Relaxed crystal structures

PdMoO4 (C2/c), relaxed in r2SCAN+U:
{"group": "C2/c", "cell": {"a": 9.377, "b": 4.417, "c": 9.393, "beta": 89.6}, "sites": [["Pd", "4c", 0.25, 0.25, 0], ["Mo", "4e", 0, -0.0296, 0.25], ["O", "8f", 0.0748, 0.2032, 0.1155], ["O", "8f", 0.866, 0.7375, 0.175]]}

Cu2MoO4 (P4/nbm), relaxed in r2SCAN:
{"group": "P4/nbm", "origin": 2, "cell": {"a": 5.764, "c": 5.65}, "sites": [["Cu", "4e", 0, 0, 0], ["Mo", "2d", 0.75, 0.25, 0.5], ["O", "8m", 0.0806, 0.9194, 0.2998]]}

CuMoO4 (C2/c), relaxed in r2SCAN+U:
{"group": "C2/c", "cell": {"a": 8.992, "b": 4.837, "c": 9.089, "beta": 90.16}, "sites": [["Cu", "4c", 0.25, 0.25, 0], ["Mo", "4e", 0, 0.004, 0.25], ["O", "8f", 0.0696, 0.2144, 0.1068], ["O", "8f", 0.8552, 0.7939, 0.18]]}

Rh2Mo3O12 (R-3), relaxed in r2SCAN+U:
{"group": "R-3", "cell": {"a": 9.151, "c": 23.632}, "sites": [["Rh", "6c", 0, 0, 0.1399], ["Rh", "6c", 0, 0, 0.3561], ["Mo", "18f", 0.282, 0.002, 0.2509], ["O", "18f", 0.1709, 0.9876, 0.1882], ["O", "18f", 0.1719, 0.1732, 0.0898], ["O", "18f", 0.2006, 0.0682, 0.3074], ["O", "18f", 0.0714, 0.8644, 0.4027]]}

Rh2Mo3O12 (Pbcn), relaxed in r2SCAN+U:
{"group": "Pbcn", "cell": {"a": 12.712, "b": 9.268, "c": 9.34}, "sites": [["Rh", "8d", 0.3807, 0.25, 0.4625], ["Mo", "4c", 0, 0.4782, 0.25], ["Mo", "8d", 0.354, 0.4024, 0.1248], ["O", "8d", 0.1416, 0.0921, 0.1026], ["O", "8d", 0.0595, 0.3734, 0.1156], ["O", "8d", 0.2604, 0.3262, 0.0076], ["O", "8d", 0.4002, 0.0904, 0.322], ["O", "8d", 0.4777, 0.3265, 0.0858], ["O", "8d", 0.3214, 0.372, 0.3072]]}

Rh2Mo3O12 (Cmmm), relaxed in r2SCAN+U:
{"group": "Cmmm", "cell": {"a": 6.392, "b": 6.517, "c": 9.257}, "sites": [["Rh", "4k", 0, 0, 0.1661], ["Mo", "2b", 0.5, 0, 0], ["Mo", "4l", 0, 0.5, 0.3451], ["O", "4g", 0.1973, 0, 0], ["O", "4j", 0, 0.3099, 0.5], ["O", "8n", 0, 0.3047, 0.1639], ["O", "8o", 0.2196, 0, 0.3132]]}

Rh2Mo3O12 (C2/c), relaxed in r2SCAN+U:
{"group": "C2/c", "cell": {"a": 15.809, "b": 9.245, "c": 9.471, "beta": 124.64}, "sites": [["Rh", "8f", 0.1136, 0.2502, 0.0729], ["Mo", "4e", 0, 0.0221, 0.25], ["Mo", "8f", 0.1445, 0.4, 0.7636], ["O", "8f", 0.0289, 0.3171, 0.6011], ["O", "8f", 0.0619, 0.1262, 0.1793], ["O", "8f", 0.096, 0.0893, 0.9186], ["O", "8f", 0.1362, 0.4112, 0.2291], ["O", "8f", 0.1649, 0.3749, 0.9666], ["O", "8f", 0.245, 0.3216, 0.758]]}

Cr2Mo3O12 (C2/c), relaxed in r2SCAN:
{"group": "C2/c", "cell": {"a": 15.79, "b": 9.182, "c": 9.442, "beta": 124.55}, "sites": [["Cr", "8f", 0.1129, 0.2502, 0.0747], ["Mo", "4e", 0, 0.0247, 0.25], ["Mo", "8f", 0.1434, 0.3969, 0.7595], ["O", "8f", 0.0287, 0.3143, 0.5927], ["O", "8f", 0.0656, 0.1323, 0.1878], ["O", "8f", 0.0907, 0.0871, 0.9233], ["O", "8f", 0.1368, 0.414, 0.2226], ["O", "8f", 0.158, 0.3696, 0.9572], ["O", "8f", 0.2472, 0.3178, 0.7648]]}

Cr2Mo3O12 (R-3), relaxed in r2SCAN:
{"group": "R-3", "cell": {"a": 9.131, "c": 23.529}, "sites": [["Cr", "6c", 0, 0, 0.1405], ["Cr", "6c", 0, 0, 0.3569], ["Mo", "18f", 0.2815, 0.001, 0.2505], ["O", "18f", 0.1637, 0.9803, 0.1887], ["O", "18f", 0.1761, 0.1679, 0.0925], ["O", "18f", 0.1953, 0.0571, 0.3082], ["O", "18f", 0.0586, 0.8594, 0.403]]}

Cr2Mo3O12 (C2/c), relaxed in r2SCAN+U:
{"group": "C2/c", "cell": {"a": 15.807, "b": 9.198, "c": 9.464, "beta": 124.51}, "sites": [["Cr", "8f", 0.1128, 0.2502, 0.0737], ["Mo", "4e", 0, 0.0244, 0.25], ["Mo", "8f", 0.1438, 0.3975, 0.7602], ["O", "8f", 0.0292, 0.3145, 0.5949], ["O", "8f", 0.0643, 0.1321, 0.1858], ["O", "8f", 0.0914, 0.0873, 0.9218], ["O", "8f", 0.137, 0.4138, 0.2231], ["O", "8f", 0.1588, 0.3706, 0.9579], ["O", "8f", 0.2472, 0.3191, 0.7646]]}
